Relaxed structures from a DFT study of an N vacancy near the interface of Si3N4 on the polar faces of GaN

They can include metastable forms and reference structures, such as a clean host or a free molecule. Learned potentials proposed many of the starting structures, and made any amorphous part.

A periodic cell (Ga75H21N145Si50, charge +1), relaxed in HSE06:
291
Lattice="11.4786 0 0 -0.4415 11.4701 0 -0.2932 -0.2245 23.9293" pbc="T T T"
H 7.198 10.292 0.022
N 10.174 1.2 0.358
N 0.022 6.623 0.546
N 9.184 4.405 0.638
Ga 8.746 2.492 0.773
N 3.847 2.712 0.845
N 0.751 3.559 0.826
N 6.13 4.976 0.763
N 2.158 8.857 0.842
N 10.526 9.635 0.799
N 4.31 11.094 0.784
N 1.676 0.433 0.871
N 3.048 5.772 0.887
N 8.301 7.335 0.935
N 5.257 8.076 0.901
N 7.023 1.979 0.961
N 7.406 10.395 1.005
Ga 9.215 10.966 1.316
Ga 0.392 1.681 1.353
Ga 5.679 3.199 1.446
Ga 10.948 4.868 1.415
Ga 4.744 6.262 1.422
Ga 1.773 7.027 1.375
Ga 10.128 7.836 1.357
Ga 0.83 10.179 1.399
Ga 6.528 0.247 1.481
Ga 3.369 0.901 1.46
Ga 2.576 4.079 1.469
Ga 7.842 5.538 1.466
Ga 3.909 9.338 1.498
Ga 6.995 8.6 1.562
N 0.286 1.75 3.331
N 10.919 4.803 3.337
N 10.086 7.85 3.318
N 9.184 10.987 3.297
N 6.524 0.203 3.425
N 3.449 0.946 3.412
N 5.653 3.25 3.397
N 2.553 3.991 3.41
N 7.877 5.491 3.385
N 4.807 6.307 3.391
N 1.667 7.078 3.358
N 3.895 9.362 3.416
N 0.791 10.122 3.369
N 6.997 8.597 3.466
Ga 1.645 0.451 3.992
Ga 10.02 1.29 4.035
Ga 6.979 1.986 4.035
Ga 0.781 3.507 4.006
Ga 9.18 4.174 4.025
Ga 6.09 5.027 4.044
Ga 3.008 5.801 3.99
Ga -0.082 6.589 4.025
Ga 8.344 7.308 4.027
Ga 2.1 8.855 4.03
Ga 10.506 9.659 3.986
Ga 7.44 10.415 4.026
Ga 3.877 2.725 4.05
Ga 5.215 8.078 4.067
Ga 4.314 11.152 4.075
N 10.506 9.645 5.938
N 1.666 0.456 5.96
N 10.07 1.221 5.983
N 6.986 1.978 5.976
N 3.885 2.737 5.99
N 0.792 3.505 5.956
N 9.198 4.261 5.964
N 6.1 5.026 5.976
N 3.007 5.799 5.95
N -0.085 6.573 5.965
N 8.327 7.33 5.961
N 5.212 8.09 5.995
N 2.111 8.87 5.973
N 7.437 10.405 5.969
N 4.324 11.153 6.009
Ga 6.539 0.188 6.629
Ga 3.426 0.958 6.637
Ga 0.366 1.729 6.641
Ga 8.745 2.486 6.631
Ga 5.648 3.245 6.623
Ga 2.559 4.02 6.613
Ga 10.968 4.782 6.609
Ga 7.867 5.547 6.586
Ga 4.766 6.296 6.613
Ga 1.696 7.078 6.6
Ga 10.087 7.871 6.61
Ga 6.989 8.613 6.59
Ga 3.876 9.362 6.623
Ga 0.79 10.147 6.628
Ga 9.197 10.901 6.631
N 7.868 5.559 8.515
N 1.705 7.081 8.538
N 6.986 8.62 8.528
N 6.535 0.185 8.578
N 3.433 0.959 8.585
N 0.376 1.723 8.605
N 8.745 2.49 8.567
N 5.653 3.232 8.562
N 2.565 4.013 8.565
N 10.981 4.784 8.553
N 4.776 6.282 8.554
N 10.097 7.898 8.554
N 3.88 9.35 8.557
N 0.803 10.142 8.593
N 9.201 10.903 8.583
Ga 9.195 4.297 9.148
Ga -0.065 6.596 9.149
Ga 8.324 7.348 9.135
Ga 10.077 1.22 9.213
Ga 6.977 1.972 9.21
Ga 3.882 2.744 9.232
Ga 6.115 5.013 9.175
Ga 3.001 5.795 9.21
Ga 5.223 8.076 9.152
Ga 2.122 8.852 9.228
Ga 7.432 10.388 9.207
Ga 4.304 11.132 9.193
Ga 1.694 0.435 9.293
Ga 0.823 3.509 9.256
Ga 10.535 9.672 9.295
N 8.338 7.37 11.046
N 10.057 1.237 11.148
N 9.193 4.335 11.066
N 6.135 4.977 11.12
N -0.066 6.629 11.065
N 5.241 8.039 11.085
N 4.272 11.083 11.125
N 6.985 1.955 11.169
N 3.888 2.749 11.181
N 0.823 3.523 11.246
N 2.999 5.797 11.152
N 2.139 8.825 11.181
N 7.423 10.388 11.17
N 1.708 0.42 11.268
N 10.547 9.735 11.323
Ga 6.469 0.15 11.728
Ga 8.767 2.559 11.708
Ga 10.956 4.862 11.663
Ga 7.865 5.617 11.729
Ga 4.791 6.244 11.716
Ga 10.085 7.89 11.741
Ga 6.993 8.579 11.715
Ga 5.658 3.21 11.786
Ga 1.669 7.046 11.823
Ga 3.924 9.271 11.757
Ga 3.48 0.954 11.874
Ga 0.347 1.706 11.857
Ga 2.6 4.048 11.933
Ga 9.122 10.994 11.877
Ga 0.924 10.096 12.011
H 0.21 1.517 13.401
H 3.729 1.104 13.454
N 6.11 0.01 13.562
N 8.946 2.946 13.557
N 10.798 5.191 13.595
N 8.085 5.766 13.641
N 5.018 6.088 13.608
N 9.995 7.807 13.636
N 6.984 8.269 13.603
N 1.399 7.123 13.745
N 4.061 8.665 13.747
N 2.955 4.272 13.807
N 9.03 -0.006 13.942
N 5.58 3.122 13.881
H -0.013 4.529 14.015
N 1.577 9.805 13.954
H 6.551 3.377 14.092
Si 9.156 4.566 14.086
H 4.266 9.6 14.129
Si 8.401 7.406 14.156
Si 5.498 7.596 14.199
Si -0.219 6.828 14.268
Si 4.558 4.638 14.365
H 0.463 2.659 14.466
Si 2.386 8.328 14.483
H 9.329 10.97 14.489
Si 5.621 1.336 14.596
Si 6.967 11.176 14.627
Si 8.848 1.712 14.718
N 0.566 3.395 15.166
Si 0.917 10.597 15.245
N 7.271 1.369 15.298
Si 2.186 3.908 15.279
N 1.545 0.803 15.501
N 10.693 10.648 15.661
N 9.212 4.319 15.753
N 4.672 0.468 15.912
N 10.115 1.834 15.908
N 3.381 2.743 15.857
N 5.699 7.64 15.91
N 8.472 7.848 15.861
N 6.596 10.168 15.931
N -0.385 6.778 16.018
N 4.713 4.832 16.095
Si 10.624 3.458 16.174
N 2.812 8.035 16.175
Si -0.077 0.806 16.261
Si 3.038 1.179 16.28
H 9.053 5.107 16.363
N 1.958 5.25 16.413
Si 7.042 8.581 16.437
Si 9.813 7.578 16.895
Si 4.385 7.926 16.903
N 1.303 10.029 16.888
Si 5.28 10.862 16.916
Si 4.548 3.343 16.988
H 6.426 2.051 17.07
Si 3.455 5.394 17.206
Si 0.501 5.749 17.156
Si -0.35 10.197 17.279
N 4.254 9.575 17.525
N 11.075 4.214 17.616
Si 2.521 9.163 17.593
N 5.704 2.359 17.726
N 2.604 1.356 17.927
H 6.811 6.062 17.864
N 10.321 8.912 17.924
N -0.122 0.316 17.982
N 9.408 6.435 18.097
N 4.072 6.698 18.107
N 6.852 0.117 18.172
N 3.519 4.007 18.213
N 7.091 8.764 18.153
H 2.051 0.619 18.334
H 8.769 2.144 18.613
N 0.614 6.744 18.593
Si 7.94 6.003 18.808
Si 2.695 2.73 18.935
Si 7.379 10.359 18.868
Si 10.069 3.895 19.046
Si 5.911 1.273 19.145
N 9.653 2.21 19.11
N 8.363 4.434 19.344
N 2.123 8.847 19.332
Si 10.38 0.686 19.377
Si 10.577 6.516 19.377
N 8.994 10.675 19.467
Si 10.125 9.304 19.618
Si 6.51 8.129 19.715
Si 4.284 6.277 19.821
Si 1.615 7.269 19.934
N 4.997 -0.071 19.96
N 1.327 3.04 19.966
N 3.835 2.286 20.12
N 10.937 4.978 20.081
N 5.439 4.896 20.186
N 2.574 5.864 20.277
N 7.51 6.872 20.263
N 9.911 7.787 20.313
N 4.906 7.924 20.273
N 6.652 9.757 20.314
N 6.418 2.465 20.381
Si 7.112 4.047 20.425
N 2.16 0.32 20.503
Si 1.139 4.665 20.605
N -0.011 9.895 20.575
Si 1.732 10.063 20.568
Si 3.792 0.726 20.802
Si 4.908 3.356 20.763
Si 4.793 9.736 20.799
Si 1.16 1.609 21.033
N 11.02 0.948 21.091
H -0.369 10.705 21.088
Si 8.705 7.408 21.463
H 0.158 8.226 21.499
N 0.706 7.367 21.554
N 3.153 9.888 21.67
H 7.593 0.944 21.837
Si 7.269 10.107 21.909
N 8.374 0.317 22.055
N 7.368 4.299 22.17
N 0.775 4.829 22.32
N 8.227 8.777 22.331
Si 9.833 1.253 22.397
N 4.528 3.626 22.421
N 9.555 6.052 22.353
N 5.543 10.149 22.402
N 4.089 0.938 22.481
N 1.683 2.298 22.536
N 10.11 3.032 22.5
H 5.496 6.124 22.571
Si -0.155 6.241 22.641
Si 8.982 4.434 22.784
Si 5.786 4.724 22.936
Si 3.435 2.401 23.049
Si 0.388 3.35 23.032
Si 4.063 10.825 22.955
H 10.154 9.392 23.709
H 5.001 7.904 23.813
H 1.918 8.631 23.751
H 7.958 7.252 23.854

A periodic cell (Ga75H21N145Si50, net moment 1 μB), relaxed in HSE06:
291
Lattice="11.4786 0 0 -0.4415 11.4701 0 -0.2932 -0.2245 23.9293" pbc="T T T"
H 7.182 10.323 0.025
N 10.246 1.149 0.308
N 0.033 6.621 0.543
N 9.197 4.424 0.644
N 3.862 2.715 0.845
N 0.766 3.561 0.825
N 6.135 4.982 0.764
N 2.174 8.857 0.847
N 10.546 9.622 0.798
N 4.332 11.101 0.789
N 1.707 0.43 0.88
N 7.071 1.998 0.946
N 3.058 5.775 0.892
N 8.306 7.348 0.936
N 5.267 8.081 0.905
N 7.413 10.406 1.005
Ga 8.878 2.459 1.155
Ga 0.401 1.673 1.337
Ga 9.234 10.971 1.284
Ga 5.714 3.188 1.443
Ga 10.941 4.852 1.42
Ga 4.754 6.263 1.422
Ga 1.778 7.026 1.372
Ga 10.137 7.829 1.353
Ga 0.844 10.181 1.399
Ga 6.559 0.287 1.493
Ga 3.392 0.905 1.468
Ga 2.584 4.078 1.466
Ga 7.856 5.541 1.454
Ga 3.924 9.347 1.501
Ga 7.005 8.614 1.561
N 0.323 1.744 3.328
N 10.904 4.796 3.348
N 10.089 7.849 3.318
N 9.192 10.977 3.282
N 6.538 0.227 3.443
N 3.462 0.949 3.421
N 5.636 3.264 3.399
N 2.55 3.998 3.411
N 7.869 5.502 3.379
N 4.805 6.318 3.394
N 1.665 7.079 3.358
N 3.901 9.371 3.421
N 0.798 10.121 3.371
N 6.999 8.607 3.468
Ga 10.015 1.312 3.941
Ga 1.657 0.452 3.986
Ga 3.878 2.734 4.046
Ga 0.777 3.507 3.996
Ga 9.141 4.152 4.021
Ga 6.087 5.031 4.037
Ga 3.008 5.804 3.983
Ga -0.086 6.581 4.02
Ga 8.344 7.311 4.019
Ga 2.104 8.856 4.025
Ga 10.509 9.663 3.976
Ga 7.447 10.429 4.019
Ga 7.007 2.034 4.055
Ga 5.22 8.085 4.063
Ga 4.333 11.165 4.076
N 10.062 1.233 5.937
N 10.506 9.649 5.934
N 1.666 0.457 5.961
N 6.965 1.979 6.012
N 3.879 2.742 5.993
N 0.789 3.51 5.953
N 9.195 4.27 5.973
N 6.097 5.031 5.977
N 3.005 5.803 5.95
N -0.086 6.577 5.966
N 8.326 7.335 5.959
N 5.212 8.094 5.997
N 2.112 8.871 5.973
N 7.436 10.41 5.969
N 4.322 11.155 6.015
Ga 6.535 0.192 6.629
Ga 3.423 0.963 6.631
Ga 0.353 1.731 6.615
Ga 8.739 2.487 6.612
Ga 5.639 3.251 6.626
Ga 2.554 4.023 6.606
Ga 10.963 4.786 6.6
Ga 7.865 5.55 6.581
Ga 4.765 6.3 6.607
Ga 1.693 7.081 6.594
Ga 10.085 7.876 6.601
Ga 6.991 8.619 6.582
Ga 3.875 9.365 6.619
Ga 0.79 10.15 6.618
Ga 9.198 10.919 6.605
N 7.864 5.563 8.515
N 1.703 7.084 8.536
N 6.985 8.623 8.526
N 6.531 0.185 8.584
N 3.431 0.963 8.585
N 0.372 1.726 8.592
N 8.744 2.492 8.56
N 5.646 3.239 8.57
N 2.561 4.017 8.564
N 10.979 4.788 8.552
N 4.773 6.287 8.553
N 10.095 7.902 8.551
N 3.878 9.352 8.557
N 0.802 10.144 8.59
N 9.201 10.909 8.57
Ga 9.192 4.298 9.137
Ga -0.067 6.599 9.141
Ga 8.322 7.352 9.128
Ga 5.222 8.08 9.146
Ga 10.074 1.224 9.202
Ga 6.976 1.975 9.199
Ga 3.877 2.747 9.229
Ga 0.819 3.511 9.244
Ga 6.113 5.019 9.172
Ga 2.999 5.798 9.204
Ga 2.119 8.855 9.221
Ga 7.433 10.392 9.197
Ga 4.301 11.135 9.189
Ga 1.689 0.439 9.281
Ga 10.532 9.677 9.282
N 8.337 7.373 11.042
N 10.055 1.239 11.141
N 9.191 4.338 11.06
N 6.133 4.981 11.12
N 2.997 5.8 11.149
N -0.068 6.632 11.061
N 5.239 8.042 11.083
N 4.269 11.086 11.124
N 6.983 1.958 11.165
N 3.884 2.752 11.181
N 0.821 3.525 11.241
N 2.137 8.828 11.178
N 7.423 10.39 11.166
N 1.706 0.422 11.261
N 10.545 9.738 11.317
Ga 6.468 0.153 11.722
Ga 8.765 2.561 11.7
Ga 10.954 4.864 11.655
Ga 7.864 5.619 11.723
Ga 4.789 6.248 11.713
Ga 10.084 7.893 11.735
Ga 6.992 8.582 11.71
Ga 0.344 1.709 11.85
Ga 5.656 3.212 11.78
Ga 1.667 7.049 11.818
Ga 3.922 9.274 11.752
Ga 3.477 0.956 11.869
Ga 2.598 4.05 11.928
Ga 9.121 10.997 11.869
Ga 0.922 10.1 12.004
H 0.206 1.519 13.394
H 3.727 1.104 13.45
N 6.11 0.011 13.558
N 8.945 2.948 13.551
N 10.797 5.193 13.589
N 8.085 5.767 13.637
N 5.016 6.09 13.607
N 9.994 7.808 13.631
N 6.983 8.269 13.598
N 1.398 7.125 13.741
N 4.059 8.668 13.744
N 2.953 4.274 13.803
N 9.029 -0.005 13.939
N 5.579 3.123 13.877
H -0.014 4.531 14.009
N 1.575 9.807 13.952
H 6.55 3.378 14.088
Si 9.156 4.567 14.081
H 4.264 9.601 14.127
Si 8.4 7.407 14.153
Si 5.496 7.598 14.197
Si -0.22 6.829 14.264
Si 4.556 4.638 14.363
H 0.464 2.658 14.461
Si 2.385 8.329 14.481
H 9.328 10.971 14.486
Si 5.618 1.336 14.593
Si 6.965 11.178 14.624
Si 8.847 1.713 14.713
N 0.565 3.397 15.159
Si 0.914 10.596 15.245
N 7.271 1.371 15.292
Si 2.186 3.909 15.276
N 1.542 0.802 15.5
N 9.213 4.318 15.747
N 10.691 10.647 15.66
N 4.67 0.467 15.908
N 10.116 1.834 15.899
N 3.379 2.742 15.85
N 5.698 7.643 15.906
N 8.471 7.85 15.858
N 6.596 10.17 15.927
N -0.386 6.779 16.012
N 4.711 4.831 16.091
Si 10.625 3.458 16.171
N 2.811 8.036 16.171
Si -0.08 0.804 16.264
Si 3.036 1.179 16.279
H 9.053 5.106 16.36
N 1.958 5.251 16.407
Si 7.042 8.583 16.437
Si 9.812 7.578 16.894
Si 4.383 7.927 16.901
N 1.301 10.026 16.886
Si 5.281 10.864 16.919
Si 4.545 3.341 16.985
H 6.425 2.049 17.068
Si 3.453 5.393 17.206
Si 0.5 5.749 17.154
Si -0.352 10.197 17.281
N 4.252 9.576 17.52
N 11.077 4.214 17.61
Si 2.519 9.162 17.595
N 5.7 2.356 17.721
N 2.601 1.356 17.923
H 6.818 6.056 17.851
N 10.318 8.911 17.922
N -0.126 0.315 17.98
N 9.41 6.431 18.09
N 4.072 6.698 18.102
N 6.85 0.118 18.172
N 3.514 4.004 18.206
N 7.089 8.765 18.15
H 2.055 0.616 18.335
H 8.756 2.147 18.629
N 0.614 6.747 18.585
Si 7.941 5.997 18.802
Si 2.696 2.727 18.937
Si 7.378 10.359 18.872
Si 10.07 3.893 19.044
N 9.656 2.21 19.092
Si 5.908 1.276 19.151
N 8.365 4.43 19.339
N 2.124 8.845 19.331
Si 10.38 0.689 19.386
Si 10.58 6.514 19.374
N 8.994 10.673 19.464
Si 10.123 9.301 19.621
Si 6.512 8.125 19.716
Si 4.286 6.276 19.822
Si 1.614 7.266 19.934
N 4.997 -0.073 19.958
N 1.33 3.037 19.965
N 3.845 2.281 20.11
N 10.944 4.976 20.071
N 5.437 4.899 20.177
N 2.575 5.863 20.27
N 7.511 6.865 20.252
N 9.909 7.782 20.307
N 4.907 7.923 20.27
N 6.654 9.751 20.314
N 6.417 2.473 20.371
Si 7.118 4.049 20.433
N 2.162 0.319 20.501
Si 1.14 4.661 20.609
N -0.011 9.893 20.572
Si 1.734 10.063 20.571
Si 3.793 0.724 20.804
Si 4.91 3.359 20.76
Si 4.797 9.736 20.803
Si 1.153 1.605 21.036
N 11.016 0.943 21.081
H -0.368 10.713 21.076
N 0.705 7.363 21.547
Si 8.709 7.388 21.465
H 0.157 8.22 21.494
N 3.156 9.889 21.671
Si 7.279 10.1 21.91
N 8.377 0.293 22.065
H 7.562 0.908 22.096
N 7.37 4.305 22.167
N 0.783 4.827 22.318
N 9.558 6.036 22.346
N 8.225 8.758 22.321
Si 9.837 1.236 22.439
N 4.528 3.627 22.416
N 5.547 10.146 22.4
N 4.094 0.938 22.48
N 1.687 2.296 22.533
N 10.13 3.027 22.498
H 5.493 6.115 22.567
Si -0.158 6.233 22.643
Si 8.984 4.403 22.809
Si 5.794 4.718 22.941
Si 0.383 3.346 23.031
Si 4.073 10.828 22.963
Si 3.438 2.401 23.052
H 10.187 9.385 23.709
H 5.01 7.908 23.817
H 1.934 8.633 23.756
H 7.964 7.267 23.855

A periodic cell (Ga75H21N145Si50, charge -1), relaxed in HSE06:
291
Lattice="11.4786 0 0 -0.4415 11.4701 0 -0.2932 -0.2245 23.9293" pbc="T T T"
H 7.141 10.343 0.027
N 10.317 1.081 0.258
N 0.038 6.598 0.55
N 9.193 4.386 0.683
N 3.867 2.711 0.849
N 0.772 3.55 0.826
N 6.134 4.985 0.769
N 10.574 9.586 0.787
N 4.357 11.101 0.798
N 1.751 0.401 0.855
N 3.062 5.766 0.891
N 8.31 7.345 0.938
N 5.275 8.079 0.911
N 2.194 8.839 0.854
N 7.102 2.016 0.964
N 7.416 10.409 0.997
Ga 0.439 1.643 1.308
Ga 9.256 10.938 1.252
Ga 8.942 2.351 1.351
Ga 10.925 4.815 1.448
Ga 4.754 6.264 1.43
Ga 1.778 7.012 1.379
Ga 10.145 7.807 1.361
Ga 0.863 10.166 1.397
Ga 6.587 0.314 1.523
Ga 3.414 0.898 1.479
Ga 5.729 3.187 1.457
Ga 2.585 4.072 1.475
Ga 7.861 5.535 1.466
Ga 3.938 9.35 1.511
Ga 7.014 8.62 1.565
N 0.4 1.725 3.303
N 10.093 7.833 3.323
N 9.218 10.908 3.255
N 3.482 0.952 3.427
N 5.581 3.306 3.401
N 2.524 4.01 3.417
N 10.845 4.761 3.374
N 7.829 5.571 3.386
N 4.78 6.346 3.401
N 1.649 7.073 3.365
N 3.91 9.393 3.43
N 0.814 10.113 3.369
N 6.576 0.294 3.47
N 6.992 8.639 3.472
Ga 10.018 1.327 3.679
Ga 1.681 0.442 3.986
Ga 3.859 2.747 4.045
Ga 0.751 3.497 3.99
Ga 6.063 5.06 4.036
Ga 2.995 5.807 3.987
Ga -0.108 6.55 4.022
Ga 8.334 7.339 4.019
Ga 2.112 8.853 4.023
Ga 10.523 9.647 3.969
Ga 7.462 10.461 4.012
Ga 7.053 2.173 4.065
Ga 8.997 4.129 4.062
Ga 5.222 8.105 4.066
Ga 4.371 11.195 4.079
N 10.043 1.259 5.841
N 10.509 9.656 5.933
N 1.665 0.46 5.963
N 6.946 1.996 6.038
N 3.867 2.753 5.999
N 0.779 3.519 5.953
N 9.184 4.302 6.016
N 6.086 5.048 5.985
N 2.998 5.81 5.958
N -0.09 6.586 5.972
N 8.319 7.355 5.967
N 5.21 8.107 6.004
N 2.113 8.875 5.975
N 7.433 10.425 5.968
N 4.32 11.165 6.022
Ga 6.535 0.212 6.62
Ga 3.419 0.973 6.628
Ga 0.322 1.733 6.567
Ga 8.738 2.495 6.583
Ga 5.629 3.264 6.628
Ga 2.54 4.028 6.602
Ga 10.953 4.795 6.598
Ga 7.853 5.572 6.591
Ga 4.757 6.313 6.608
Ga 1.686 7.088 6.591
Ga 10.08 7.888 6.597
Ga 6.99 8.64 6.58
Ga 3.874 9.378 6.615
Ga 0.788 10.155 6.611
Ga 9.201 10.957 6.558
N 7.853 5.578 8.53
N 1.698 7.093 8.539
N 6.981 8.634 8.53
N 9.2 10.923 8.547
N 6.527 0.192 8.587
N 3.427 0.971 8.588
N 0.363 1.731 8.571
N 8.743 2.498 8.553
N 5.638 3.252 8.579
N 2.555 4.025 8.566
N 10.977 4.798 8.559
N 4.766 6.299 8.56
N 10.09 7.91 8.554
N 3.874 9.361 8.56
N 0.8 10.151 8.589
Ga 9.186 4.304 9.123
Ga -0.072 6.607 9.139
Ga 8.318 7.364 9.129
Ga 5.219 8.091 9.144
Ga 10.07 1.233 9.187
Ga 6.974 1.985 9.184
Ga 3.871 2.756 9.226
Ga 0.811 3.512 9.231
Ga 6.105 5.03 9.174
Ga 2.992 5.805 9.201
Ga 2.116 8.863 9.218
Ga 7.435 10.405 9.182
Ga 4.299 11.145 9.184
Ga 1.681 0.45 9.265
Ga 10.525 9.689 9.265
N 8.335 7.38 11.046
N 10.053 1.245 11.133
N 9.186 4.343 11.056
N 6.129 4.988 11.126
N -0.071 6.638 11.063
N 5.237 8.049 11.085
N 4.267 11.092 11.124
N 6.98 1.964 11.16
N 3.88 2.758 11.182
N 0.818 3.529 11.237
N 2.993 5.806 11.152
N 2.135 8.833 11.179
N 7.423 10.396 11.161
N 1.702 0.429 11.256
N 10.542 9.744 11.312
Ga 10.95 4.868 11.645
Ga 6.468 0.159 11.714
Ga 8.762 2.566 11.691
Ga 7.863 5.624 11.719
Ga 4.785 6.254 11.713
Ga 10.082 7.9 11.732
Ga 6.99 8.59 11.707
Ga 3.92 9.281 11.749
Ga 0.341 1.714 11.843
Ga 5.654 3.217 11.773
Ga 1.663 7.055 11.816
Ga 3.474 0.962 11.862
Ga 2.593 4.055 11.924
Ga 9.12 11.003 11.857
Ga 0.918 10.107 11.995
H 3.729 1.105 13.448
H 0.204 1.522 13.389
N 8.944 2.948 13.547
N 6.11 0.011 13.554
N 10.796 5.193 13.585
N 8.084 5.768 13.637
N 5.012 6.093 13.609
N 9.993 7.81 13.631
N 6.982 8.271 13.599
N 1.396 7.125 13.743
N 4.058 8.669 13.745
N 2.951 4.274 13.803
N 9.027 -0.004 13.938
N 5.577 3.124 13.876
H -0.014 4.531 14.002
N 1.574 9.807 13.954
H 6.548 3.377 14.086
Si 9.156 4.566 14.077
H 4.262 9.603 14.128
Si 8.399 7.408 14.152
Si 5.495 7.6 14.197
Si -0.222 6.829 14.264
Si 4.554 4.639 14.361
H 0.464 2.657 14.458
Si 2.384 8.329 14.482
H 9.327 10.971 14.481
Si 5.615 1.335 14.588
Si 6.964 11.178 14.623
Si 8.846 1.712 14.708
N 0.565 3.395 15.157
Si 0.913 10.591 15.248
N 7.268 1.372 15.288
Si 2.185 3.907 15.275
N 1.54 0.798 15.5
N 9.213 4.316 15.743
N 10.689 10.64 15.661
N 3.378 2.739 15.848
N 4.67 0.464 15.906
N 10.116 1.831 15.894
N 5.697 7.643 15.906
N 8.471 7.847 15.859
N 6.595 10.17 15.927
N -0.387 6.775 16.012
N 4.71 4.828 16.09
Si 10.624 3.454 16.168
N 2.81 8.032 16.172
Si -0.084 0.798 16.264
Si 3.034 1.176 16.278
H 9.055 5.103 16.357
N 1.958 5.248 16.408
Si 7.041 8.582 16.439
Si 9.811 7.573 16.897
Si 4.383 7.923 16.902
N 1.299 10.02 16.888
Si 5.281 10.863 16.921
Si 4.545 3.337 16.982
H 6.425 2.044 17.068
Si 3.453 5.389 17.207
Si 0.499 5.745 17.155
Si -0.355 10.192 17.284
N 4.25 9.574 17.519
N 11.076 4.21 17.608
Si 2.517 9.156 17.599
N 5.699 2.351 17.719
H 6.823 6.046 17.849
N 2.601 1.352 17.921
N 10.317 8.905 17.925
N -0.127 0.311 17.977
N 9.411 6.424 18.092
N 4.074 6.694 18.102
N 6.848 0.115 18.174
N 3.515 3.998 18.203
N 7.088 8.763 18.151
H 2.059 0.611 18.337
H 8.743 2.145 18.645
N 0.614 6.743 18.585
Si 7.942 5.988 18.805
Si 2.703 2.72 18.939
Si 7.376 10.357 18.877
Si 10.07 3.886 19.045
N 9.656 2.205 19.081
Si 5.901 1.276 19.157
N 8.367 4.423 19.344
N 2.124 8.838 19.334
Si 10.38 0.686 19.387
Si 10.581 6.506 19.378
N 8.995 10.668 19.462
Si 10.122 9.293 19.627
Si 6.516 8.119 19.72
Si 4.29 6.27 19.826
Si 1.612 7.259 19.94
N 4.999 -0.082 19.96
N 1.341 3.032 19.966
N 3.864 2.266 20.098
N 10.949 4.967 20.068
N 5.439 4.893 20.174
N 2.577 5.857 20.269
N 7.513 6.856 20.251
N 9.908 7.771 20.311
N 4.909 7.917 20.27
N 6.656 9.744 20.316
N 6.422 2.47 20.371
Si 7.126 4.043 20.448
N 2.166 0.313 20.499
Si 1.143 4.652 20.615
N -0.01 9.887 20.573
Si 1.736 10.057 20.577
Si 3.797 0.714 20.81
Si 4.915 3.353 20.764
Si 4.8 9.732 20.809
Si 1.155 1.597 21.037
N 11.02 0.938 21.065
H -0.366 10.712 21.07
N 0.702 7.348 21.549
Si 8.711 7.367 21.475
H 0.154 8.205 21.5
N 3.159 9.886 21.674
Si 7.284 10.092 21.916
N 8.381 0.28 22.062
H 7.568 0.89 22.155
N 7.371 4.295 22.179
N 0.786 4.816 22.318
N 8.223 8.743 22.316
N 4.525 3.621 22.414
N 9.555 6.012 22.356
N 5.549 10.14 22.4
N 4.099 0.934 22.481
Si 9.85 1.212 22.453
N 1.688 2.288 22.532
N 10.136 3.012 22.501
H 5.495 6.102 22.562
Si -0.161 6.214 22.658
Si 8.98 4.366 22.852
Si 0.38 3.336 23.036
Si 5.795 4.71 22.954
Si 4.082 10.827 22.976
Si 3.439 2.394 23.061
H 10.232 9.348 23.698
H 5.014 7.907 23.823
H 1.957 8.614 23.764
H 7.971 7.269 23.858
